Relaxed structures from a DFT study of the gas-phase oxidative addition Ru(C6H6) + SiH2Cl2 → RuH(SiHCl2)(C6H6)

They can include metastable forms and fragments. Learned potentials proposed many of the starting structures.

A free molecule (6 C, 2 Cl, 8 H, 1 Ru and 1 Si atoms, singlet), relaxed in ωB97X-D3(BJ):
18
pbc="F F F"
Ru -0.008 -0.352 0.509
C 1.24 1.552 0.467
H 2.062 1.851 1.119
C -0.081 1.88 0.802
H -0.298 2.444 1.71
C -1.154 1.368 0
H -2.188 1.551 0.293
C -0.877 0.615 -1.181
H -1.701 0.237 -1.787
C 0.475 0.352 -1.562
H 0.694 -0.251 -2.445
C 1.51 0.766 -0.705
H 2.537 0.46 -0.914
Cl 1.333 -2.314 1.337
Si -0.646 -2.474 0.45
H -1.439 -3.315 1.371
Cl -0.521 -3.67 -1.238
H -0.938 -0.701 1.772

The reactants' complex (6 C, 2 Cl, 8 H, 1 Ru and 1 Si atoms, triplet), relaxed in ωB97X-D3(BJ):
18
pbc="F F F"
Ru -0.343 0.444 2.55
C 1.185 -0.152 1.045
H 2.268 -0.253 1.138
C 0.618 1.098 0.652
H 1.269 1.952 0.45
C -0.798 1.23 0.519
H -1.232 2.186 0.218
C -1.646 0.109 0.772
H -2.728 0.208 0.665
C -1.078 -1.14 1.167
H -1.727 -1.997 1.361
C 0.337 -1.271 1.303
H 0.772 -2.228 1.598
Cl 2.543 0.129 -2.336
Si 0.516 -0.003 -2.57
H -0.058 1.347 -2.457
H -0.027 -0.977 -1.614
Cl 0.129 -0.683 -4.462

The reactants' complex (6 C, 2 Cl, 8 H, 1 Ru and 1 Si atoms, triplet), relaxed in ωB97X-V:
18
pbc="F F F"
Ru -0.355 0.42 2.546
C 1.186 -0.141 1.076
H 2.27 -0.242 1.18
C 0.62 1.116 0.698
H 1.271 1.977 0.52
C -0.797 1.247 0.555
H -1.231 2.209 0.266
C -1.646 0.121 0.786
H -2.73 0.22 0.674
C -1.079 -1.135 1.165
H -1.729 -1.997 1.342
C 0.337 -1.266 1.31
H 0.771 -2.228 1.598
Cl 2.547 0.123 -2.389
Si 0.52 -0.026 -2.629
H -0.068 1.32 -2.51
H -0.015 -1.004 -1.667
Cl 0.129 -0.712 -4.519
